Relaxed crystal structures

PrTaO4 (P21/c), relaxed in r2SCAN:
{"group": "P2_1/c", "cell": {"a": 7.637, "b": 5.538, "c": 7.764, "beta": 100.54}, "sites": [["Pr", "4e", 0.1547, 0.2235, 0.4011], ["Ta", "4e", 0.3339, 0.7326, 0.1962], ["O", "4e", 0.1175, 0.5161, 0.1701], ["O", "4e", 0.1683, 0.5108, 0.6322], ["O", "4e", 0.3336, 0.6564, 0.9458], ["O", "4e", 0.4429, 0.09, 0.7947]]}

LiTaWO6 (P-421m), relaxed in r2SCAN:
{"group": "P-42_1m", "cell": {"a": 4.673, "c": 9.301}, "sites": [["Li", "2c", 0, 0.5, 0.4212], ["Ta", "2c", 0, 0.5, 0.0894], ["W", "2c", 0, 0.5, 0.728], ["O", "4e", 0.3031, 0.8031, 0.0794], ["O", "4e", 0.2856, 0.7856, 0.7719], ["O", "4e", 0.2992, 0.7992, 0.3937]]}

LiAlTa2WO10 (P-421m), relaxed in r2SCAN:
{"group": "P-42_1m", "cell": {"a": 4.631, "c": 15.228}, "sites": [["Li", "2c", 0, 0.5, 0.455], ["Al", "2c", 0, 0.5, 0.8483], ["Ta", "2c", 0, 0.5, 0.0513], ["Ta", "2c", 0, 0.5, 0.2523], ["W", "2c", 0, 0.5, 0.6415], ["O", "4e", 0.3073, 0.8073, 0.0519], ["O", "4e", 0.298, 0.798, 0.8564], ["O", "4e", 0.3028, 0.8028, 0.2403], ["O", "4e", 0.2877, 0.7877, 0.6646], ["O", "4e", 0.2979, 0.7979, 0.4334]]}

LiAlSnTa2WO12 (P-421m), relaxed in r2SCAN:
{"group": "P-42_1m", "cell": {"a": 4.653, "c": 18.439}, "sites": [["Li", "2c", 0, 0.5, 0.4632], ["Al", "2c", 0, 0.5, 0.7876], ["Sn", "2c", 0, 0.5, 0.9538], ["Ta", "2c", 0, 0.5, 0.1321], ["Ta", "2c", 0, 0.5, 0.2969], ["W", "2c", 0, 0.5, 0.6169], ["O", "4e", 0.3096, 0.8096, 0.9562], ["O", "4e", 0.3043, 0.8043, 0.1322], ["O", "4e", 0.2984, 0.7984, 0.7931], ["O", "4e", 0.3027, 0.8027, 0.2864], ["O", "4e", 0.2877, 0.7877, 0.6352], ["O", "4e", 0.2987, 0.7987, 0.445]]}

LiMgSn2Ta3WO16 (P-421m), relaxed in r2SCAN:
{"group": "P-42_1m", "cell": {"a": 4.706, "c": 24.953}, "sites": [["Li", "2c", 0, 0.5, 0.4695], ["Mg", "2c", 0, 0.5, 0.2214], ["Sn", "2c", 0, 0.5, 0.0979], ["Sn", "2c", 0, 0.5, 0.9682], ["Ta", "2c", 0, 0.5, 0.3464], ["Ta", "2c", 0, 0.5, 0.8387], ["Ta", "2c", 0, 0.5, 0.7166], ["W", "2c", 0, 0.5, 0.5842], ["O", "4e", 0.3003, 0.8003, 0.4609], ["O", "4e", 0.3011, 0.8011, 0.3431], ["O", "4e", 0.3104, 0.8104, 0.2219], ["O", "4e", 0.3079, 0.8079, 0.0975], ["O", "4e", 0.3058, 0.8058, 0.9675], ["O", "4e", 0.2947, 0.7947, 0.8416], ["O", "4e", 0.2988, 0.7988, 0.7137], ["O", "4e", 0.2842, 0.7842, 0.6011]]}

LiMgSn2Ta3WO16 (P1), relaxed in r2SCAN:
{"group": "P1", "cell": {"a": 7.382, "b": 7.421, "c": 5.096, "alpha": 89.91, "beta": 89.31, "gamma": 100.74}, "sites": [["Li", "1a", 0.9141, 0.0625, 0.2613], ["Mg", "1a", 0.0796, 0.9221, 0.7419], ["Sn", "1a", 0.4135, 0.5866, 0.2459], ["Sn", "1a", 0.585, 0.4117, 0.7501], ["Ta", "1a", 0.9264, 0.6092, 0.2543], ["Ta", "1a", 0.3991, 0.0701, 0.2388], ["Ta", "1a", 0.6051, 0.9286, 0.7553], ["W", "1a", 0.0705, 0.3999, 0.7376], ["O", "1a", 0.9459, 0.3329, 0.4458], ["O", "1a", 0.0721, 0.1903, 0.8887], ["O", "1a", 0.667, 0.0575, 0.0629], ["O", "1a", 0.3191, 0.4454, 0.5912], ["O", "1a", 0.0605, 0.6657, 0.5665], ["O", "1a", 0.9424, 0.8211, 0.0848], ["O", "1a", 0.3292, 0.9413, 0.9274], ["O", "1a", 0.6713, 0.5527, 0.409], ["O", "1a", 0.4447, 0.8334, 0.42], ["O", "1a", 0.5572, 0.6695, 0.9073], ["O", "1a", 0.1611, 0.5512, 0.0719], ["O", "1a", 0.8244, 0.929, 0.5964], ["O", "1a", 0.5593, 0.1658, 0.5736], ["O", "1a", 0.442, 0.328, 0.0887], ["O", "1a", 0.8402, 0.444, 0.9209], ["O", "1a", 0.1828, 0.0614, 0.4085]]}

LiMgSn2Ta3WO16 (P1), relaxed in r2SCAN:
{"group": "P1", "cell": {"a": 7.546, "b": 7.314, "c": 5.096, "alpha": 89.93, "beta": 89.57, "gamma": 101.7}, "sites": [["Li", "1a", 0.9061, 0.1043, 0.2503], ["W", "1a", 0.0872, 0.9425, 0.7613], ["Ta", "1a", 0.4114, 0.5733, 0.2446], ["Mg", "1a", 0.5833, 0.4166, 0.7506], ["Ta", "1a", 0.8994, 0.5793, 0.2559], ["Sn", "1a", 0.4245, 0.0843, 0.2537], ["Ta", "1a", 0.6069, 0.9264, 0.7445], ["Sn", "1a", 0.0812, 0.4291, 0.7476], ["O", "1a", 0.9425, 0.353, 0.4201], ["O", "1a", 0.063, 0.1696, 0.9051], ["O", "1a", 0.658, 0.0558, 0.0602], ["O", "1a", 0.3268, 0.4502, 0.5702], ["O", "1a", 0.055, 0.6946, 0.5836], ["O", "1a", 0.965, 0.8196, 0.066], ["O", "1a", 0.3121, 0.9425, 0.9116], ["O", "1a", 0.6701, 0.568, 0.4037], ["O", "1a", 0.4497, 0.8225, 0.4198], ["O", "1a", 0.548, 0.6825, 0.92], ["O", "1a", 0.18, 0.563, 0.0891], ["O", "1a", 0.8365, 0.9375, 0.6071], ["O", "1a", 0.5611, 0.1616, 0.5855], ["O", "1a", 0.4385, 0.3353, 0.0877], ["O", "1a", 0.8369, 0.4513, 0.9353], ["O", "1a", 0.1825, 0.0493, 0.4483]]}

LiMgSn2Ta3WO16 (Cmm2), relaxed in r2SCAN:
{"group": "Cmm2", "cell": {"a": 6.66, "b": 6.67, "c": 24.911}, "sites": [["Li", "2a", 0, 0, 0.0291], ["W", "2b", 0, 0.5, 0.0848], ["Ta", "2a", 0, 0, 0.1515], ["Sn", "2b", 0, 0.5, 0.2174], ["Sn", "2a", 0, 0, 0.2826], ["Sn", "2b", 0, 0.5, 0.3468], ["Sn", "2a", 0, 0, 0.4124], ["Ta", "2b", 0, 0.5, 0.4765], ["Mg", "2a", 0, 0, 0.5352], ["Ta", "2b", 0, 0.5, 0.5993], ["Ta", "2a", 0, 0, 0.659], ["Mg", "2b", 0, 0.5, 0.7225], ["Ta", "2a", 0, 0, 0.7824], ["Ta", "2b", 0, 0.5, 0.8464], ["W", "2a", 0, 0, 0.9152], ["Li", "2b", 0, 0.5, 0.97], ["O", "4d", 0.3, 0, 0.0394], ["O", "4e", 0, 0.2155, 0.1011], ["O", "4d", 0.2997, 0, 0.155], ["O", "4e", 0, 0.1902, 0.2171], ["O", "4d", 0.3062, 0, 0.2822], ["O", "4e", 0, 0.1942, 0.3472], ["O", "4d", 0.3079, 0, 0.4124], ["O", "4e", 0, 0.2055, 0.4732], ["O", "4d", 0.3101, 0, 0.5369], ["O", "4e", 0, 0.2022, 0.6016], ["O", "4d", 0.2981, 0, 0.6567], ["O", "4e", 0, 0.1893, 0.7213], ["O", "4d", 0.2987, 0, 0.7858], ["O", "4e", 0, 0.1991, 0.8427], ["O", "4d", 0.2843, 0, 0.8986], ["O", "4e", 0, 0.1992, 0.9604]]}
